Relaxed structures from a DFT study of interstitial H near the interface of amorphous Al2O3 on bixbyite In2O3(001)

They can include metastable forms and reference structures, such as a clean host or a free molecule. Learned potentials proposed many of the starting structures, and made any amorphous part.

A periodic cell (Al88HIn96O276, charge -1), relaxed in HSE06:
461
Lattice="10.1571 10.1571 0 -10.1571 10.1571 0 0 0 26.5713" pbc="T T T"
O -0.565 13.388 -0.001
O -1.378 16.483 0
O -3.675 14.189 0.128
O -3.701 3.99 0.175
O -6.294 9.501 0.314
O 1.953 14.64 0.274
O 1.997 4.637 0.374
O 3.866 9.498 0.363
In -7.471 7.794 0.933
In 2.659 7.803 0.977
In -2.26 2.667 1.085
In 0.066 4.938 1.091
In -2.552 7.775 1.14
In 0.198 9.848 1.078
In -2.289 12.856 1.11
In 0.089 15.11 1.09
In 0.209 19.994 1.051
In 2.693 2.792 1.186
In 5.318 5.432 1.248
In 7.59 7.75 1.164
In -4.887 10.746 1.213
In 5.303 10.732 1.241
In -4.8 5.435 1.265
In 2.715 12.942 1.252
O -0.841 1.225 2.103
O -3.864 9.107 2.122
O 6.294 9.089 2.148
O -0.853 11.409 2.103
O 1.142 6.444 2.176
O -5.974 14.195 2.228
O 4.196 14.207 2.248
O 1.192 16.575 2.162
O -6.152 6.8 2.324
O 3.977 6.797 2.332
O -8.447 9.176 2.412
O 1.7 9.188 2.435
O -1.428 4.117 2.477
O -3.361 6.353 2.525
O -1.101 8.683 2.485
O -6.507 11.506 2.531
O -1.421 14.289 2.488
O -3.395 16.488 2.53
O -1.096 18.816 2.49
O 3.67 11.499 2.559
O -3.674 11.9 2.612
O 6.505 11.884 2.625
O 1.366 3.604 2.677
O 1.375 13.78 2.698
In 2.62 5.239 3.293
In -2.355 10.296 3.318
In 7.821 10.275 3.327
In 2.65 15.405 3.317
In 0.477 17.919 3.644
In -0.186 2.663 3.677
In -4.643 7.772 3.658
In 0.461 7.774 3.664
In 5.505 7.759 3.672
In -5.259 12.841 3.747
In -0.186 12.833 3.685
In 4.921 12.836 3.761
In -7.499 10.318 3.978
In 2.661 10.319 4.001
In -2.369 5.224 4.053
In -2.375 15.381 4.059
O 1.342 1.698 4.841
O -1.062 6.808 4.811
O -6.157 8.73 4.756
O 3.999 8.727 4.765
O 1.342 11.859 4.845
O -3.728 13.836 4.826
O 6.44 13.839 4.829
O -1.055 16.961 4.806
O 3.644 4.14 4.902
O 1.723 6.355 4.887
O -3.377 9.195 4.851
O 6.783 9.188 4.861
O -1.422 11.433 4.868
O 8.74 11.428 4.87
O 3.657 14.295 4.914
O 1.728 16.516 4.887
O -3.846 6.44 5.23
O 6.313 6.438 5.239
O -8.908 9.111 5.205
O 1.248 9.113 5.221
O -0.956 4.035 5.254
O -6.065 11.495 5.269
O 4.097 11.495 5.284
O -0.961 14.192 5.263
In 0.152 0.494 6.222
In -2.381 2.698 6.228
In 2.68 2.708 6.22
In 0.153 5.587 6.221
In -7.489 7.781 6.212
In -2.413 7.781 6.207
In 2.666 7.774 6.216
In 7.751 7.78 6.209
In -4.937 9.97 6.202
In 5.226 9.967 6.211
In 0.146 10.657 6.225
In -2.39 12.855 6.227
In 2.684 12.866 6.228
In -4.949 15.055 6.232
In 5.216 15.061 6.238
In 0.154 15.746 6.22
O 1.264 4.051 7.207
O -6.064 6.442 7.2
O 4.092 6.438 7.2
O -0.984 9.124 7.175
O -3.823 11.519 7.181
O 6.34 11.52 7.183
O 1.266 14.211 7.208
O -0.978 19.28 7.177
O -6.519 9.207 7.544
O 3.639 9.203 7.546
O -1.041 1.729 7.638
O -3.363 4.126 7.557
O -1.43 6.366 7.554
O 1.33 6.816 7.65
O -3.756 8.756 7.619
O 6.406 8.755 7.625
O -8.443 11.442 7.587
O 1.713 11.444 7.589
O -1.045 11.887 7.639
O -3.367 14.284 7.556
O -1.428 16.523 7.556
O 1.332 16.977 7.647
O -6.137 13.823 7.67
O 4.023 13.827 7.677
In 2.678 5.246 8.433
In -2.41 10.327 8.399
In 7.752 10.327 8.401
In 2.679 15.406 8.434
In -5.3 7.798 8.75
In 4.859 7.796 8.75
In 0.497 2.706 8.762
In -0.213 7.789 8.758
In -4.588 12.866 8.773
In 0.496 12.865 8.763
In 5.572 12.866 8.774
In -0.209 17.946 8.76
In -2.391 5.251 9.091
In -7.482 10.326 9.107
In 2.676 10.326 9.107
In -2.391 15.407 9.089
O -3.747 6.83 9.834
O 6.412 6.829 9.835
O -1.043 3.669 9.868
O 1.324 8.764 9.887
O -1.437 9.216 9.927
O 8.724 9.217 9.929
O -3.368 11.449 9.936
O 6.792 11.45 9.937
O -6.141 11.892 9.931
O 4.017 11.892 9.931
O -1.043 13.827 9.868
O 1.326 18.92 9.891
O 1.708 4.131 9.98
O 3.631 6.391 9.96
O 1.707 14.291 9.981
O 3.631 16.55 9.963
O -3.789 4.073 10.3
O -0.968 6.438 10.327
O -6.074 9.159 10.315
O 4.084 9.159 10.315
O -3.79 14.229 10.298
O -0.966 16.595 10.327
O 1.252 1.367 10.354
O 1.252 11.526 10.355
In -2.376 2.72 11.28
In 2.679 2.689 11.345
In 0.137 4.884 11.3
In -4.912 5.614 11.279
In 5.247 5.614 11.277
In -7.475 7.828 11.305
In -2.435 7.799 11.274
In 2.682 7.828 11.3
In 7.726 7.8 11.274
In 0.117 10.004 11.299
In -4.964 10.697 11.325
In 5.195 10.696 11.324
In 2.68 12.848 11.345
In -2.378 12.877 11.278
In 0.138 15.044 11.303
In 0.119 20.16 11.303
O -3.867 9.148 12.223
O 6.293 9.148 12.223
O -6.024 14.203 12.163
O 4.132 14.205 12.167
O 1.234 6.434 12.344
O -0.984 1.377 12.375
O -0.987 11.532 12.373
O 1.235 16.592 12.355
O -1.406 4.126 12.634
O -3.36 6.374 12.6
O -1.063 8.778 12.625
O -3.741 11.976 12.631
O 6.418 11.977 12.63
O -1.406 14.283 12.631
O -3.357 16.532 12.597
O -1.059 18.934 12.629
O 1.352 3.655 12.743
O -6.129 6.879 12.684
O 4.029 6.88 12.679
O -8.475 9.198 12.661
O 1.68 9.196 12.655
O 1.353 13.813 12.743
O -6.537 11.471 12.842
O 3.622 11.47 12.84
In 2.735 5.276 13.381
In -2.485 10.291 13.43
In 7.675 10.293 13.431
In 2.735 15.434 13.391
In 0.39 7.754 13.787
In 0.396 17.917 13.799
In -0.163 2.732 13.917
In -4.637 7.746 13.932
In 5.524 7.747 13.926
In -5.239 12.891 13.86
In -0.164 12.887 13.911
In 4.919 12.892 13.86
In -2.286 5.313 14.148
In -2.285 15.472 14.145
In -7.592 10.222 14.288
In 2.566 10.218 14.28
O 3.812 4.241 14.804
O 3.813 14.394 14.809
O -1.24 6.987 14.852
O -3.166 8.951 14.874
O 6.994 8.952 14.872
O -1.236 17.144 14.852
O -5.982 9.056 14.98
O 4.176 9.053 14.975
O 1.059 1.411 15.079
O -3.44 3.573 15.087
O 1.058 11.564 15.069
O -3.44 13.729 15.085
O 6.115 6.141 15.242
O 2.145 6.279 15.244
O -1.482 11.282 15.197
O 8.677 11.284 15.199
O -4.356 11.401 15.204
O 5.803 11.402 15.202
O -0.815 4.163 15.325
O -4.039 6.14 15.251
O -0.813 14.322 15.318
O 2.16 16.441 15.262
O 1.102 8.902 15.424
O 1.111 19.066 15.438
Al -2.906 12.16 15.788
Al 7.253 12.161 15.79
Al -2.152 8.065 15.949
Al 8.014 8.071 15.946
Al -0.008 0.176 16.098
Al -5.375 10.293 16.091
Al -0.013 10.327 16.087
Al 4.786 10.29 16.085
O -6.816 11.316 16.248
O 3.339 11.306 16.242
Al -4.115 4.74 16.267
Al 3.054 4.922 16.28
Al -4.12 14.9 16.258
Al 3.06 15.077 16.289
O 1.598 3.862 16.41
O 1.6 14.017 16.406
Al 1.921 2.087 16.733
Al 0.049 4.758 16.724
Al 1.667 7.279 16.668
Al 1.921 12.24 16.72
Al 0.053 14.92 16.713
Al 1.68 17.433 16.698
O -1.013 9.057 16.915
O -1.006 19.217 16.917
O -5.523 14.253 17.114
O 4.637 14.251 17.122
O 0.105 6.491 17.188
O 0.109 16.648 17.187
O -2.683 4.87 17.404
O -3.081 7.598 17.364
O 7.084 7.6 17.356
O -2.686 15.033 17.391
O 0.646 1.071 17.539
O 0.643 11.225 17.525
O 2.852 6.116 17.632
O -4.577 9.895 17.584
O 5.591 9.89 17.575
O -2.856 12.22 17.553
O 7.299 12.221 17.553
O 2.855 16.259 17.652
O 1.463 8.491 18.012
O 1.472 18.635 18.051
O -0.387 3.923 18.319
O -0.392 14.082 18.305
Al -2.153 3.457 18.431
Al -2.551 6.316 18.412
Al -0.292 8.144 18.362
Al -2.157 13.626 18.415
Al -2.546 16.477 18.404
Al -0.29 18.31 18.372
O 2.457 2.785 18.463
O 2.455 12.931 18.454
Al -4.296 8.294 18.585
Al 5.872 8.296 18.578
Al -5.98 13.363 18.56
Al 4.174 13.357 18.565
Al -3.65 10.976 18.722
Al 6.51 10.969 18.722
O -6.01 7.99 18.972
O 4.152 7.998 18.951
Al 2.61 8.717 19.33
Al -9.388 10.867 19.291
Al 0.769 10.865 19.27
Al 1.102 13.747 19.343
Al 1.105 3.589 19.366
Al 3.371 6.229 19.389
O -3.933 6.595 19.405
O 6.223 6.596 19.389
Al -7.545 8.716 19.394
O -5.14 11.981 19.378
O 5 11.955 19.361
Al 3.373 16.375 19.412
O -1.241 6.958 19.455
O -1.241 17.114 19.455
O 4.296 4.575 19.649
O -3.328 9.414 19.595
O 6.827 9.406 19.605
O -0.411 9.544 19.603
O -0.421 19.708 19.597
O -3.212 3.918 19.733
O -3.213 14.079 19.721
O 4.294 14.713 19.668
O -7.685 10.436 19.763
O 2.465 10.417 19.758
O -2.433 11.614 20.034
O 7.706 11.607 20.019
O 0.317 2.199 20.187
O 1.892 4.894 20.241
O 0.309 12.354 20.161
O 1.876 15.034 20.242
O 2.125 7.336 20.288
O 2.141 17.47 20.329
Al -4.197 5.328 20.615
Al -4.203 15.49 20.598
Al -1.915 9.844 20.659
Al 8.255 9.862 20.672
Al -6.208 11.179 20.805
Al 3.96 11.175 20.77
Al -3.658 12.738 20.917
Al 6.539 12.733 20.933
O -5.834 6.266 21.216
O 4.309 6.296 21.188
Al -1.568 6.797 21.268
Al -1.57 16.953 21.266
Al 3.695 4.247 21.397
Al 3.726 14.383 21.428
O 3.123 12.624 21.509
O -7.063 12.654 21.535
Al -0.811 2.292 21.642
Al 1.683 6.189 21.63
Al -0.886 12.435 21.557
O -2.823 5.687 21.745
O -4.603 11.403 21.727
O 5.563 11.4 21.734
O -2.843 15.856 21.741
Al 1.684 16.3 21.651
O -2.251 8.384 21.8
O 7.919 8.383 21.812
O -6.373 9.504 21.761
O 3.769 9.52 21.777
O -4.701 14.123 21.778
O 5.483 14.106 21.799
O -0.076 6.167 22.025
O -0.976 10.708 22.012
O 9.214 10.717 22.02
O -0.091 16.264 22.008
O -2.351 2.957 22.117
O -2.386 13.128 22.097
Al -6.159 7.731 22.206
Al 4.005 7.737 22.188
H -8.809 9.44 22.26
O 0.187 3.497 22.487
O 0.156 13.543 22.509
O 2.537 4.747 22.671
O 2.513 14.799 22.675
O 2.411 7.397 22.849
Al 1.84 13.02 22.811
Al 1.86 2.994 22.906
O 1.505 11.142 22.938
O 2.453 17.417 22.899
Al -3.179 4.247 23.097
Al -7.438 10.13 23.105
Al -3.22 14.399 23.081
Al 2.957 10.184 23.199
Al -3.207 8.306 23.347
Al -10.001 10.135 23.321
O -8.676 11.441 23.328
Al -0.152 5.012 23.449
Al 6.956 8.293 23.353
Al 0.013 10.269 23.404
Al -0.197 15.107 23.409
O -4.915 7.721 23.496
O 5.229 7.727 23.488
Al -4.489 11.323 23.478
Al 5.751 11.355 23.481
O 0.13 8.622 23.972
O -3.267 10.029 23.984
O 6.888 10.014 23.982
O 0.066 18.649 24.04
O -6.113 11.018 24.053
O 4.125 11.109 24.126
O -4.033 12.876 24.149
O -1.691 4.707 24.184
O -4.011 5.385 24.191
O 6.191 12.894 24.174
O -1.729 14.835 24.17
O -4.045 15.523 24.19
O -2.182 7.404 24.438
Al 1.765 7.762 24.522
O -2.245 17.529 24.482
Al 1.735 17.837 24.528
O 0.827 6.03 24.614
O -7.711 9.327 24.637
O 1.67 13.3 24.598
O 0.874 15.992 24.574
O 1.559 3.433 24.66
O 2.523 9.386 24.656
O -0.664 0.994 24.767
O -0.662 11.234 24.786
Al -5.323 6.361 24.889
Al 4.838 6.375 24.893
Al 2.334 15.013 25.167
Al 2.32 5.017 25.266
Al -2.648 5.84 25.254
O 4.116 14.747 25.296
Al -2.678 15.942 25.279
O 4.101 4.635 25.365
O 3.131 6.844 25.442
Al -0.666 7.77 25.399
Al -2.227 10.511 25.37
Al 7.949 10.487 25.358
Al 0.476 2.236 25.46
O 3.135 16.967 25.486
Al -0.733 17.923 25.451
Al 0.48 12.423 25.585
Al 5.282 13.436 25.577
Al -4.89 13.463 25.561
Al -6.944 10.617 25.664
Al 3.239 10.657 25.757
O -4.122 6.727 26.295
O 6.007 6.733 26.306
O -1.535 9.153 26.31
O 0.896 8.142 26.363
O 8.585 9.135 26.353
O -5.928 12.185 26.396
O 4.229 12.175 26.443
O 0.86 18.232 26.399
O -3.194 11.326 26.528
O 1.598 11.347 26.545
O 6.96 11.307 26.513
O -8.538 11.375 26.476
O -0.527 3.188 26.554
O -1.36 6.358 26.557
